Relaxed point defects in BeZnGe2As4 (I-42m)

Each is one defect in a periodic cell, named by the atoms that it adds and removes. Nearby atoms may have rearranged, and its site needn't be the most stable one. Unless it was free, the lattice is the bulk crystal's, which may come from another functional.

One interstitial H atom (As24Be6Ge12HZn6, charge +1), loosely relaxed in r2SCAN:
49
Lattice="2.7687 -8.306 -5.4933 2.7687 8.306 -5.4933 8.306 -2.7687 5.4933" pbc="T T T"
Ge 5.549 -2.751 -8.246
Ge 8.352 -0.076 -8.122
Ge 5.46 2.803 -8.105
As 4.039 -4.052 -6.795
As 6.978 -1.484 -6.695
As 4.034 1.437 -6.686
Zn 5.77 -5.315 -5.808
Be 8.315 -2.782 -5.468
Zn 5.534 0.001 -5.453
Be 8.307 2.764 -5.471
Zn 5.53 5.55 -5.452
Zn 11.071 -0.003 -5.444
H 4.976 -6.073 -4.34
As 7.018 -4.072 -4.165
As 12.557 -4.043 -4.209
As 4.072 -1.477 -4.217
As 9.611 -1.462 -4.189
As 7.012 1.444 -4.203
As 4.073 4.074 -4.207
As 3.944 -7.126 -3.999
Ge 2.763 -0.016 -2.764
Ge 5.564 2.774 -2.758
Ge 8.315 -5.567 -2.727
Ge 5.515 -2.772 -2.727
Ge 11.065 -2.772 -2.724
Ge 8.307 -0.008 -2.715
Ge 11.067 2.767 -2.727
Ge 8.317 5.529 -2.726
As 9.749 -9.731 -1.26
As 9.756 -4.236 -1.253
As 1.328 -1.317 -1.265
As 4.263 1.271 -1.307
As 6.851 4.227 -1.251
As 6.86 -6.845 -1.221
As 4.229 -4.213 -1.214
As 6.839 -1.327 -1.248
As 9.76 1.32 -1.244
Be 11.056 -5.552 0.017
Zn 8.301 -2.781 0.008
Be 5.537 -0.012 0.016
Be 11.041 0.003 0.027
Zn 8.32 2.79 0.01
As 9.763 -6.859 1.314
As 6.85 -4.23 1.295
As 4.234 -1.314 1.307
As 9.748 -1.321 1.284
As 6.849 1.319 1.266
Ge 8.288 -0.008 2.729
Be 8.309 -2.755 5.413

One interstitial H atom (As24Be6Ge12HZn6, charge -1), relaxed in r2SCAN:
49
Lattice="2.7687 -8.306 -5.4933 2.7687 8.306 -5.4933 8.306 -2.7687 5.4933" pbc="T T T"
Ge 5.55 -2.752 -8.216
As 4.11 -4.067 -6.729
As 6.988 -1.421 -6.736
As 4.079 1.484 -6.74
Be 2.778 -8.278 -5.476
Be 2.78 -2.738 -5.517
Be 8.284 -2.741 -5.474
Zn 5.527 0.026 -5.457
Zn 11.054 0.047 -5.463
Be 2.774 2.8 -5.488
Be 8.285 2.798 -5.48
Zn 5.577 -5.496 -5.449
As 4.099 -6.969 -4.196
As 7.028 -4.066 -4.174
As 12.555 -4.032 -4.17
As 4.087 -1.463 -4.2
As 9.618 -1.432 -4.199
As 7.001 1.485 -4.194
As 4.091 4.101 -4.197
Ge 8.379 -5.653 -2.847
Ge 5.554 -2.774 -2.778
Ge 5.551 -8.267 -2.696
Ge 2.785 -5.515 -2.727
Ge 11.053 -2.759 -2.701
Ge 2.812 -0.002 -2.737
Ge 8.318 0.023 -2.723
Ge 5.541 2.778 -2.714
As 4.228 -4.182 -1.255
As 9.734 -4.232 -1.274
As 1.319 -1.281 -1.255
As 6.838 -1.341 -1.295
As 9.811 1.371 -1.281
As 9.759 -9.725 -1.219
As 6.842 -6.796 -1.228
As 4.238 1.325 -1.229
As 6.843 4.269 -1.243
Zn 8.32 -2.758 -0.008
Zn 2.776 -2.726 0.026
Be 5.537 -0.039 -0.042
Zn 8.376 2.88 -0.028
H 8.264 0.139 0.251
As 7.172 1.06 1.015
As 9.804 -6.831 1.268
As 6.853 -4.195 1.282
As 4.243 -1.275 1.312
As 9.798 -1.323 1.28
Ge 8.345 -5.51 2.725
Ge 5.557 -2.741 2.77
Ge 8.385 -0.039 2.799

One interstitial Li atom (As24Be6Ge12LiZn6, charge -1), relaxed in r2SCAN:
49
Lattice="2.7687 -8.306 -5.4933 2.7687 8.306 -5.4933 8.306 -2.7687 5.4933" pbc="T T T"
Ge 5.563 -2.867 -8.27
Ge 8.304 -0.036 -8.233
As 7 -1.499 -6.754
As 4.111 1.452 -6.785
As 4.05 -4.192 -6.682
Zn 5.611 -5.58 -5.451
Be 8.348 -2.795 -5.526
Zn 5.561 -0.006 -5.505
Be 2.819 2.748 -5.528
As 12.537 -4.02 -4.252
As 9.642 -1.462 -4.252
As 4.166 4.031 -4.266
As 4.107 -7.015 -4.228
As 7.048 -4.076 -4.226
As 4.074 -1.435 -4.232
As 7.015 1.463 -4.238
Ge 2.789 -5.556 -2.782
Ge 8.276 -5.519 -2.756
Li 11.137 -5.548 -2.845
Ge 5.508 -2.804 -2.79
Ge 11.101 -2.696 -2.811
Ge 8.279 -0.055 -2.774
Ge 2.802 -0.008 -2.769
Ge 5.568 2.745 -2.812
Ge 8.303 5.505 -2.771
Ge 11.069 2.746 -2.745
As 6.85 -6.85 -1.262
As 4.22 -4.237 -1.279
As 9.759 -4.177 -1.269
As 6.82 -1.352 -1.26
As 1.331 -1.315 -1.277
As 4.254 1.311 -1.304
As 9.766 1.268 -1.269
As 6.843 4.2 -1.318
As 9.721 -9.813 -1.238
Zn 8.318 2.781 -0.074
Zn 8.327 -8.288 0.003
Be 5.533 -5.53 -0.024
Be 11.073 -5.535 -0.004
Zn 2.809 -2.752 -0.009
Zn 8.302 -2.729 0.049
Be 0.025 0.01 -0.041
Be 5.536 -0.003 -0.033
As 9.788 -6.844 1.276
As 6.857 -4.234 1.268
As 4.259 -1.304 1.278
As 9.854 -1.334 1.265
As 6.824 1.339 1.272
Ge 8.27 -0.124 2.719

One interstitial Li atom (As24Be6Ge12LiZn6, atomic moments summing to 0.5 μB), relaxed in r2SCAN:
49
Lattice="2.7687 -8.306 -5.4933 2.7687 8.306 -5.4933 8.306 -2.7687 5.4933" pbc="T T T"
Ge 5.607 -2.817 -8.257
As 7.012 -1.466 -6.756
As 4.103 1.451 -6.778
As 4.108 -4.147 -6.729
Zn 5.595 -5.588 -5.452
Be 2.776 -2.773 -5.505
Be 8.328 -2.789 -5.519
Zn 5.55 -0.005 -5.496
Be 2.795 2.754 -5.522
As 4.089 -7.019 -4.219
As 7.016 -4.072 -4.223
As 12.557 -4.06 -4.226
As 4.088 -1.461 -4.226
As 9.62 -1.454 -4.243
As 7.015 1.451 -4.23
As 4.123 4.049 -4.246
Ge 5.549 -8.331 -2.76
Li 11.115 -5.552 -2.844
Ge 2.79 -5.545 -2.766
Ge 8.262 -5.537 -2.766
Ge 5.534 -2.781 -2.771
Ge 11.079 -2.709 -2.786
Ge 2.793 -0.023 -2.772
Ge 8.306 -0.019 -2.771
Ge 5.553 2.742 -2.795
Ge 8.308 5.51 -2.764
As 9.748 -9.797 -1.261
As 6.846 -6.862 -1.271
As 4.236 -4.23 -1.282
As 9.743 -4.194 -1.269
As 1.327 -1.326 -1.286
As 6.851 -1.326 -1.281
As 4.242 1.302 -1.302
As 9.779 1.288 -1.284
As 6.837 4.205 -1.304
Zn 8.318 2.769 -0.075
Zn 8.321 -8.302 -0.007
Be 5.538 -5.541 -0.024
Zn 2.794 -2.766 -0.011
Zn 8.291 -2.738 0.04
Be 0.023 -0.006 -0.042
Be 5.537 -0.012 -0.042
As 9.783 -6.855 1.267
As 6.854 -4.242 1.27
As 4.253 -1.316 1.269
As 9.824 -1.337 1.266
As 6.838 1.3 1.276
Ge 8.315 -5.554 2.73
Ge 8.313 -0.097 2.726

One interstitial Li atom (As48Be12Ge24LiZn12, charge +1), relaxed in r2SCAN:
97
Lattice="-8.306 -8.306 -5.4933 8.306 -8.306 -5.4933 5.5373 -5.5373 10.9866" pbc="T T T"
As 1.312 -15.295 -9.718
Ge 0.004 -13.84 -8.242
As 1.47 -18.072 -6.776
As -1.464 -15.143 -6.774
As 1.458 -12.529 -6.768
Be 2.771 -13.843 -5.509
Zn -5.538 -11.071 -5.492
Zn -0.001 -11.071 -5.506
Zn 5.58 -11.03 -5.548
Be -2.772 -8.301 -5.49
As 4.097 -18.088 -4.242
As 1.423 -15.192 -4.248
As -1.477 -12.513 -4.241
As 4.12 -12.492 -4.248
As -4.082 -9.612 -4.225
As 1.443 -9.598 -4.241
As 7.004 -9.608 -4.219
As -1.462 -6.99 -4.224
As 4.077 -6.994 -4.227
Ge 2.765 -16.689 -2.755
Ge -0.076 -13.85 -2.758
Ge 5.613 -13.838 -2.758
Ge 8.317 -11.072 -2.752
Ge 2.775 -11.001 -2.753
Ge -5.536 -8.3 -2.756
Ge 5.539 -8.295 -2.757
Ge -2.771 -5.531 -2.751
Ge -2.781 -11.067 -2.742
Ge -0.008 -8.296 -2.747
Ge 2.771 -5.536 -2.747
Li 2.766 -13.843 -2.645
As 4.244 -15.317 -1.277
As 1.296 -12.372 -1.271
As 6.869 -12.378 -1.26
As -1.308 -9.767 -1.276
As 4.238 -9.744 -1.261
As -4.223 -6.849 -1.276
As 1.311 -6.847 -1.276
As -1.301 -4.23 -1.286
As 4.22 -4.224 -1.273
Zn 8.264 -8.347 -0.053
Be 5.552 -16.625 0.021
Zn 8.318 -13.851 0.008
Be -0.012 -11.061 0.024
Be 5.537 -11.077 -0.002
Zn -2.767 -8.305 -0.009
Zn 2.765 -8.295 0.004
Be 0.01 -5.531 -0.008
Be 5.528 -5.535 -0.007
Zn 2.77 -13.847 0.077
As 4.223 -17.925 1.271
As 1.303 -15.311 1.283
As 6.852 -15.296 1.273
As -1.311 -12.393 1.274
As 4.236 -12.38 1.282
As 9.768 -12.385 1.268
As 1.317 -9.758 1.273
As 6.841 -9.77 1.277
As -1.289 -6.861 1.25
As 4.226 -6.844 1.269
As 1.314 -4.225 1.268
Ge 8.308 -16.613 2.743
Ge 11.078 -13.839 2.746
Ge 8.302 -11.088 2.741
Ge 5.521 -8.311 2.746
Ge 2.766 -5.54 2.744
Ge 2.771 -16.619 2.752
Ge 5.541 -13.85 2.756
Ge -0.005 -13.844 2.758
Ge -2.765 -11.085 2.751
Ge 2.764 -11.073 2.75
Ge 0.007 -8.309 2.753
As 4.07 -15.15 4.223
As 9.609 -15.143 4.211
As 1.457 -12.533 4.22
As 6.988 -12.529 4.222
As 12.534 -12.535 4.222
As -1.459 -9.618 4.218
As 4.075 -9.621 4.225
As 9.606 -9.636 4.233
As 1.461 -6.997 4.22
As 6.974 -7.006 4.232
As 4.077 -4.085 4.219
Be -2.762 -13.839 5.491
Be 8.305 -13.834 5.486
Zn 0.001 -11.072 5.494
Zn 5.536 -11.071 5.498
Zn 11.081 -11.084 5.5
Be 2.768 -8.306 5.493
Be 8.306 -8.306 5.492
Zn 5.527 -5.534 5.503
Be 2.769 -2.776 5.485
As 1.456 -9.613 6.761
As 6.999 -9.617 6.761
As 4.074 -6.995 6.764
Ge 5.542 -8.301 8.23
As 6.845 -6.852 9.717

One interstitial Cl atom (As24Be6ClGe12Zn6, charge -1), relaxed in r2SCAN:
49
Lattice="2.7687 -8.306 -5.4933 2.7687 8.306 -5.4933 8.306 -2.7687 5.4933" pbc="T T T"
Ge 5.622 -2.747 -8.173
Ge 5.528 2.777 -8.239
As 4.127 -4.094 -6.676
As 7.011 -1.365 -6.693
As 4.005 1.557 -6.729
Be 2.8 -2.77 -5.509
Be 8.286 -2.755 -5.512
Be 13.833 -2.774 -5.476
Zn 11.065 -0.001 -5.495
Zn 5.436 0.055 -5.516
Zn 5.583 5.516 -5.464
Zn 5.578 -5.554 -5.449
As 9.616 -1.492 -4.27
As 6.944 1.462 -4.281
As 4.088 -6.997 -4.208
As 7.029 -4.077 -4.206
As 12.525 -3.99 -4.154
As 4.094 -1.482 -4.202
As 4.268 4.036 -4.13
Ge 8.273 -0.012 -2.91
Ge 5.579 -2.762 -2.758
Ge 8.291 5.529 -2.751
Ge 5.552 -8.284 -2.726
Ge 8.299 -5.534 -2.726
Ge 11.08 -2.69 -2.734
Ge 2.775 -0.132 -2.665
Ge 5.617 2.71 -2.696
As 9.696 1.345 -1.566
As 4.241 -4.202 -1.303
As 9.795 -4.216 -1.286
As 6.884 -1.275 -1.302
As 6.816 4.256 -1.268
As 9.721 -9.804 -1.231
As 6.845 -6.823 -1.241
As 1.263 -1.404 -1.22
As 4.228 1.279 -1.248
Zn 8.271 2.829 -0.051
Be 5.501 -5.527 -0.025
Zn 8.317 -2.769 -0.05
Be 5.528 -0.013 0
Be 10.966 0.1 0.116
As 9.792 -6.851 1.222
As 6.812 -4.179 1.203
Cl 9.748 1.336 1.187
As 4.232 -1.299 1.285
As 6.761 1.311 1.308
As 9.788 -1.512 1.373
Ge 8.296 -5.511 2.614
Ge 8.299 -0.06 2.807

One interstitial Cl atom (As24Be6ClGe12Zn6, charge +1), loosely relaxed in r2SCAN:
49
Lattice="2.7687 -8.306 -5.4933 2.7687 8.306 -5.4933 8.306 -2.7687 5.4933" pbc="T T T"
Ge 5.524 -2.74 -8.251
As 4.147 1.524 -6.855
As 6.983 -1.423 -6.775
As 4.153 -4.05 -6.689
Zn 5.595 -5.527 -5.462
Be 2.802 -2.726 -5.507
Be 8.284 -2.742 -5.513
Zn 5.541 0.057 -5.537
Be 13.751 -2.704 -5.438
Zn 10.9 0.126 -5.413
As 4.087 -6.962 -4.258
As 6.97 1.507 -4.263
As 7.065 -4.091 -4.202
As 12.506 -4.06 -4.203
As 4.166 -1.463 -4.244
As 9.538 -1.412 -4.197
As 4.051 4.115 -4.237
Ge 5.516 -8.257 -2.751
Ge 2.795 -5.467 -2.832
Ge 5.595 -2.761 -2.781
Ge 11.067 -2.693 -2.776
Ge 8.287 0.091 -2.772
Ge 5.56 2.824 -2.784
Ge 8.381 -5.548 -2.749
Ge 8.253 5.58 -2.718
Ge 3.127 -0.073 -2.573
As 9.801 1.555 -1.478
As 6.798 -6.754 -1.296
As 9.829 -4.19 -1.284
As 4.175 -4.121 -1.323
As 1.234 -1.203 -1.302
As 6.818 -1.246 -1.311
As 6.828 4.242 -1.255
As 4.393 1.405 -1.164
As 9.543 -9.725 -1.075
Be 11.217 0.26 -0.349
Zn 8.16 -2.886 -0.22
Be 5.438 -5.472 -0.072
Zn 2.753 -2.709 0.035
Zn 8.315 2.781 -0.004
Be 5.618 0.014 0.08
Cl 9.573 -0.628 0.296
As 9.763 -6.787 1.196
As 6.716 -4.156 1.204
As 4.213 -1.25 1.29
As 6.976 1.247 1.357
As 9.319 -2.133 2.204
Ge 8.312 -5.389 2.563
Ge 8.242 -0.045 3.069

One interstitial Cl atom (As24Be6ClGe12Zn6, atomic moments summing to 0.6 μB), loosely relaxed in r2SCAN:
49
Lattice="2.7687 -8.306 -5.4933 2.7687 8.306 -5.4933 8.306 -2.7687 5.4933" pbc="T T T"
Ge 5.526 -2.749 -8.25
As 4.184 1.525 -6.875
As 6.992 -1.417 -6.788
As 4.117 -4.041 -6.707
Zn 5.593 -5.508 -5.486
Be 2.802 -2.708 -5.512
Be 8.283 -2.733 -5.513
Be 13.801 -2.725 -5.49
Zn 5.543 0.042 -5.528
Zn 10.927 0.114 -5.4
Zn 5.56 5.523 -5.44
As 4.104 -6.966 -4.278
As 7.029 -4.048 -4.203
As 12.525 -4.046 -4.213
As 4.136 -1.441 -4.233
As 9.541 -1.407 -4.185
As 6.971 1.491 -4.247
As 4.068 4.086 -4.214
Ge 2.818 -5.461 -2.853
Ge 5.535 -8.257 -2.766
Ge 8.349 -5.502 -2.77
Ge 5.576 -2.727 -2.777
Ge 11.073 -2.696 -2.771
Ge 5.547 2.797 -2.76
Ge 8.297 0.093 -2.743
Ge 8.259 5.581 -2.715
Ge 3.003 -0.075 -2.596
As 9.835 1.559 -1.47
As 6.823 -6.771 -1.296
As 4.212 -4.157 -1.323
As 9.806 -4.175 -1.28
As 6.829 -1.249 -1.284
As 6.825 4.245 -1.264
As 1.298 -1.312 -1.222
As 4.338 1.365 -1.193
As 9.572 -9.72 -1.081
Be 11.255 0.257 -0.364
Be 5.451 -5.513 -0.068
Zn 8.177 -2.866 -0.135
Zn 8.329 2.796 -0.017
Be 5.596 0.027 0.062
Cl 9.655 -0.676 0.26
As 9.769 -6.771 1.202
As 6.696 -4.176 1.206
As 4.228 -1.268 1.285
As 6.911 1.328 1.326
As 9.17 -2.093 2.298
Ge 8.33 -5.363 2.581
Ge 8.185 0.026 2.981

One interstitial Al atom (AlAs24Be6Ge12Zn6, charge +3), relaxed in r2SCAN:
49
Lattice="2.7687 -8.306 -5.4933 2.7687 8.306 -5.4933 8.306 -2.7687 5.4933" pbc="T T T"
Ge 5.564 -2.783 -8.257
Ge 8.145 -0.029 -8.281
As 4.11 1.455 -6.769
As 4.124 -4.059 -6.739
As 6.97 -1.476 -6.743
Zn 5.47 5.438 -5.624
Zn 5.569 -5.546 -5.52
Be 2.784 -2.769 -5.516
Be 8.317 -2.765 -5.53
Zn 5.53 -0.005 -5.492
Be 2.807 2.759 -5.524
Be 8.276 2.756 -5.451
Be 2.777 8.257 -5.455
Zn 11.085 -0.015 -5.35
As 4.055 -6.962 -4.279
As 6.982 -4.046 -4.264
As 12.532 -4.095 -4.198
As 4.087 -1.472 -4.227
As 9.602 -1.495 -4.215
As 7.004 1.417 -4.222
As 4.093 4.059 -4.22
Ge 2.781 -5.549 -2.75
Ge 8.35 -5.368 -2.779
Ge 5.548 -2.757 -2.765
Ge 2.798 -0.031 -2.756
Ge 8.319 -0.01 -2.751
Ge 5.543 2.727 -2.776
Ge 11.093 2.737 -2.753
Ge 8.298 5.345 -2.782
Al 8.314 -8.318 -2.684
Ge 11.106 -2.751 -2.747
As 9.783 -9.784 -1.358
As 6.853 -6.851 -1.357
As 4.279 -4.252 -1.301
As 1.295 -1.301 -1.289
As 6.876 -1.335 -1.28
As 4.225 1.305 -1.282
As 9.795 1.276 -1.288
As 6.812 4.173 -1.26
As 9.81 -4.186 -1.245
Be 5.55 -0.016 -0.088
Zn 8.417 2.823 -0.116
Zn 8.314 -2.764 -0.005
As 6.904 -4.285 1.229
As 9.838 -1.358 1.225
As 9.811 -6.837 1.268
As 4.201 -1.373 1.26
As 6.9 1.334 1.269
Ge 8.507 -0.001 2.711

One interstitial Al atom (AlAs24Be6Ge12Zn6, charge +1), relaxed in r2SCAN:
49
Lattice="2.7687 -8.306 -5.4933 2.7687 8.306 -5.4933 8.306 -2.7687 5.4933" pbc="T T T"
Ge 5.717 -2.626 -8.027
As 4.069 -4.116 -6.876
As 4.112 1.46 -6.78
As 7.178 -1.247 -6.644
Zn 5.498 -5.543 -5.532
Be 8.31 -2.734 -5.469
Zn 5.532 0.038 -5.458
Zn 11.001 0.001 -5.474
As 4.051 -7.031 -4.272
As 6.983 -4.085 -4.259
As 4.088 -1.491 -4.266
As 12.567 -4.162 -4.161
As 9.607 -1.465 -4.169
As 7.001 1.472 -4.204
As 4.063 4.116 -4.195
Ge 5.592 -8.251 -2.799
Ge 2.783 -5.553 -2.797
Ge 8.341 -5.515 -2.785
Ge 5.526 -2.794 -2.781
Ge 2.782 -0.04 -2.771
Ge 5.481 2.72 -2.767
Ge 8.235 5.469 -2.803
Ge 11.083 -2.78 -2.724
Ge 8.25 -0.043 -2.748
As 6.875 -6.831 -1.315
As 4.215 -4.248 -1.299
As 9.763 -4.215 -1.271
As 1.294 -1.337 -1.312
As 6.811 -1.34 -1.275
As 4.202 1.295 -1.275
As 9.756 1.327 -1.347
As 6.723 4.266 -1.345
As 9.529 -9.991 -1.13
Zn 8.215 2.871 -0.19
Be 5.531 -5.559 -0.05
Be 11.087 -5.564 -0.078
Zn 2.766 -2.768 -0.064
Be 11.083 -0.018 -0.069
Zn 8.281 -2.771 -0.033
Be 5.539 -0.01 -0.047
Be 11.045 5.435 -0.016
As 9.788 -6.884 1.208
As 6.834 -4.246 1.233
As 4.229 -1.316 1.229
As 9.724 -1.325 1.29
As 6.888 1.267 1.278
Al 9.62 1.408 1.401
Ge 8.34 -5.542 2.656
Ge 8.121 -0.238 2.936

One interstitial Al atom (AlAs24Be6Ge12Zn6, charge +2, atomic moments summing to 0.5 μB), relaxed in r2SCAN:
49
Lattice="2.7687 -8.306 -5.4933 2.7687 8.306 -5.4933 8.306 -2.7687 5.4933" pbc="T T T"
Ge 8.131 -0.012 -8.327
Ge 5.567 -2.782 -8.25
As 4.12 -4.068 -6.752
As 6.976 -1.461 -6.753
As 4.114 1.458 -6.77
Zn 5.492 5.458 -5.59
Zn 5.557 -5.545 -5.503
Be 2.785 -2.767 -5.518
Be 8.321 -2.759 -5.543
Zn 5.534 -0.004 -5.486
Be 2.807 2.757 -5.523
Be 8.288 2.755 -5.46
Be 2.772 8.259 -5.462
Zn 11.09 0.003 -5.351
As 4.013 -6.936 -4.27
As 6.981 -4.031 -4.266
As 12.538 -4.1 -4.198
As 4.089 -1.47 -4.221
As 9.614 -1.49 -4.224
As 7.004 1.428 -4.216
As 4.093 4.062 -4.218
Ge 8.338 -5.372 -2.79
Ge 5.543 -2.758 -2.766
Ge 11.111 -2.752 -2.754
Ge 2.789 -0.039 -2.753
Ge 8.321 -0.014 -2.76
Ge 5.536 2.728 -2.765
Ge 8.319 5.332 -2.826
Al 8.302 -8.331 -2.662
Ge 2.778 -5.533 -2.749
Ge 11.1 2.728 -2.75
As 9.782 -9.801 -1.351
As 6.838 -6.846 -1.362
As 4.275 -4.247 -1.288
As 9.809 -4.184 -1.259
As 1.296 -1.311 -1.277
As 6.876 -1.332 -1.286
As 4.216 1.301 -1.28
As 9.788 1.275 -1.282
As 6.825 4.177 -1.268
Be 5.55 -0.019 -0.092
Zn 8.397 2.809 -0.09
Zn 8.319 -2.765 -0.008
As 6.94 -4.317 1.23
As 9.845 -1.363 1.233
As 9.811 -6.829 1.281
As 4.226 -1.366 1.259
As 6.891 1.319 1.282
Ge 8.498 -0.025 2.708

One interstitial B atom (As24BBe6Ge12Zn6, charge +3), loosely relaxed in r2SCAN:
49
Lattice="2.7687 -8.306 -5.4933 2.7687 8.306 -5.4933 8.306 -2.7687 5.4933" pbc="T T T"
Be 5.692 -0.246 -10.688
Ge 5.598 -2.777 -8.199
Ge 5.537 2.756 -8.22
Ge 8.249 0.049 -8.139
As 4.192 -4.05 -6.676
As 7.007 -1.457 -6.717
As 4.115 1.446 -6.749
Be 2.798 -2.78 -5.48
Be 8.302 -2.794 -5.467
Zn 5.537 -0.003 -5.466
Be 2.85 2.786 -5.514
Be 8.235 2.779 -5.471
Zn 5.58 -5.581 -5.441
Zn 11.023 0.033 -5.413
As 4.083 -6.991 -4.189
As 7.005 -4.104 -4.189
As 4.105 -1.482 -4.204
As 9.642 -1.509 -4.219
As 7 1.426 -4.2
As 4.126 4.104 -4.201
As 12.469 -4.161 -4.139
Ge 8.345 -0.028 -2.775
Ge 5.539 2.717 -2.753
Ge 11.067 2.713 -2.797
Ge 8.199 5.281 -2.814
Ge 5.548 -2.789 -2.745
Ge 11.077 -2.762 -2.697
Ge 2.821 -0.024 -2.74
Ge 8.271 -5.453 -2.626
As 9.372 -9.359 -1.892
As 1.195 -1.239 -1.36
As 4.217 -4.209 -1.271
As 6.918 -1.362 -1.303
As 9.811 1.26 -1.297
As 6.806 -6.813 -1.212
As 9.798 -4.212 -1.196
As 4.23 1.297 -1.24
As 6.777 4.156 -1.234
Zn 2.646 -2.767 -0.183
Be 5.615 -0.043 -0.15
Zn 8.391 2.787 -0.167
Zn 8.334 -2.747 0.064
As 6.87 -4.288 1.217
As 9.893 -1.325 1.245
As 9.81 -6.883 1.257
As 4.187 -1.333 1.31
As 6.907 1.366 1.356
B 5.816 -0.261 1.951
Ge 8.602 0.091 2.706

One interstitial B atom (As24BBe6Ge12Zn6, charge +1), loosely relaxed in r2SCAN:
49
Lattice="2.7687 -8.306 -5.4933 2.7687 8.306 -5.4933 8.306 -2.7687 5.4933" pbc="T T T"
Be 5.614 -0.079 -10.865
Ge 5.479 -2.854 -8.199
Ge 8.322 0.029 -8.13
As 3.894 -4.234 -6.904
As 4.101 1.448 -6.765
As 6.973 -1.503 -6.748
Zn 5.422 -5.526 -5.551
Be 8.274 -2.792 -5.48
Zn 5.539 -0.015 -5.491
Zn 11.117 -0.018 -5.45
Be 2.838 2.779 -5.499
Be 8.333 2.788 -5.426
As 6.824 -3.996 -4.269
As 4.022 -1.471 -4.29
As 4.129 -7.013 -4.153
As 12.543 -4.123 -4.167
As 9.611 -1.476 -4.233
As 6.995 1.455 -4.225
As 4.138 4.144 -4.214
Ge 5.448 -2.706 -2.791
Ge 2.777 -0.034 -2.793
Ge 8.332 0.007 -2.778
Ge 5.538 2.76 -2.776
Ge 2.809 -5.538 -2.709
Ge 8.033 -5.355 -2.722
Ge 11.068 -2.772 -2.749
Ge 11.142 2.752 -2.694
Ge 8.379 5.381 -2.533
As 9.702 -4.232 -1.314
As 6.878 -1.327 -1.33
As 9.796 1.28 -1.259
As 4.161 1.356 -1.331
As 6.862 -6.833 -1.169
As 4.291 -4.209 -1.241
As 1.383 -1.296 -1.223
As 6.79 4.143 -1.208
As 9.798 -9.895 -1.072
Be 5.612 0.134 -0.281
Be 11.018 -5.598 -0.094
Zn 8.304 -2.778 0.005
Zn 2.897 -2.712 0.007
Zn 8.387 2.759 -0.026
As 9.854 -1.386 1.198
As 9.793 -6.868 1.307
As 6.622 1.683 1.273
As 6.901 -4.23 1.356
As 4.515 -1.219 1.543
B 6.347 -0.242 1.535
Ge 8.135 -0.426 2.586

One interstitial B atom (As24BBe6Ge12Zn6, charge -1), relaxed in r2SCAN:
49
Lattice="2.7687 -8.306 -5.4933 2.7687 8.306 -5.4933 8.306 -2.7687 5.4933" pbc="T T T"
Ge 5.535 -2.784 -8.236
As 6.983 -1.444 -6.783
As 4.053 1.469 -6.797
As 4.124 -4.034 -6.674
Be 8.29 -2.786 -5.55
Be 2.781 -2.71 -5.476
Zn 5.504 0.019 -5.537
Be 2.774 2.759 -5.493
Be 2.792 8.272 -5.491
Zn 5.593 -5.504 -5.441
As 9.657 -1.497 -4.319
As 6.981 1.505 -4.318
As 4.089 -6.989 -4.231
As 12.548 -4.09 -4.207
As 7.03 -4.04 -4.169
As 4.069 -1.397 -4.192
As 4.082 4.09 -4.23
Ge 8.289 -0.035 -2.939
Ge 5.554 -8.298 -2.756
Ge 2.765 -5.524 -2.782
Ge 8.312 -5.512 -2.769
Ge 5.492 -2.78 -2.783
Ge 11.065 -2.765 -2.771
Ge 5.544 2.759 -2.783
Ge 2.801 -0.009 -2.702
Ge 11.024 2.705 -2.715
As 6.848 -6.828 -1.273
As 4.209 -4.23 -1.295
As 9.775 -4.194 -1.259
As 1.303 -1.331 -1.286
As 6.911 -1.241 -1.327
As 6.841 4.222 -1.302
As 9.764 -9.794 -1.222
As 9.534 1.104 -1.19
As 4.267 1.351 -1.235
Be 5.542 -5.493 -0.059
Zn 8.328 -8.274 -0.028
Zn 2.776 -2.76 -0.019
Zn 8.323 -2.759 0.016
B 8.19 -0.18 0.041
Be 5.567 0.009 0.001
Zn 8.276 2.813 0.022
As 6.861 -4.211 1.249
As 9.787 -6.826 1.251
As 4.255 -1.311 1.259
As 9.716 -1.228 1.343
As 6.992 1.171 1.315
Ge 5.571 -2.764 2.725
Ge 8.346 -0.001 2.912

One interstitial B atom (As24BBe6Ge12Zn6, atomic moments summing to 0.5 μB), loosely relaxed in r2SCAN:
49
Lattice="2.7687 -8.306 -5.4933 2.7687 8.306 -5.4933 8.306 -2.7687 5.4933" pbc="T T T"
Be 5.637 -0.129 -10.839
Ge 5.496 -2.886 -8.165
Ge 5.589 2.766 -8.189
Ge 8.339 0.005 -8.124
As 3.878 -4.23 -6.881
As 6.977 -1.514 -6.724
As 4.104 1.45 -6.747
Zn 5.421 -5.547 -5.547
Be 8.284 -2.814 -5.479
Zn 11.14 -0.062 -5.469
Zn 5.543 -0.02 -5.477
Be 2.818 2.775 -5.483
As 6.822 -4.013 -4.269
As 3.989 -1.45 -4.286
As 9.627 -1.489 -4.235
As 7.01 1.454 -4.215
As 4.157 4.125 -4.2
As 4.131 -7.032 -4.136
As 12.579 -4.139 -4.116
Ge 8.11 -5.376 -2.752
Ge 5.446 -2.698 -2.819
Ge 2.708 0.004 -2.827
Ge 8.347 -0.011 -2.778
Ge 11.078 -2.778 -2.731
Ge 5.544 2.741 -2.732
Ge 11.15 2.736 -2.695
Ge 8.405 5.397 -2.559
As 6.851 -1.321 -1.37
As 9.707 -4.211 -1.291
As 4.126 1.3 -1.329
As 9.792 1.284 -1.252
As 6.906 -6.846 -1.188
As 4.318 -4.21 -1.243
As 1.4 -1.321 -1.229
As 6.844 4.161 -1.22
As 9.837 -9.957 -1.055
Be 5.569 0.064 -0.265
Be 11.013 -5.588 -0.08
Zn 8.269 -2.76 -0.026
Zn 2.94 -2.708 0.026
Zn 8.421 2.766 0.027
Be 5.595 -5.537 0.054
As 6.409 1.821 0.92
As 9.752 -1.334 1.209
As 9.797 -6.891 1.307
As 6.916 -4.244 1.348
As 4.572 -1.182 1.538
B 6.323 -0.06 1.591
Ge 8.059 -0.352 2.66
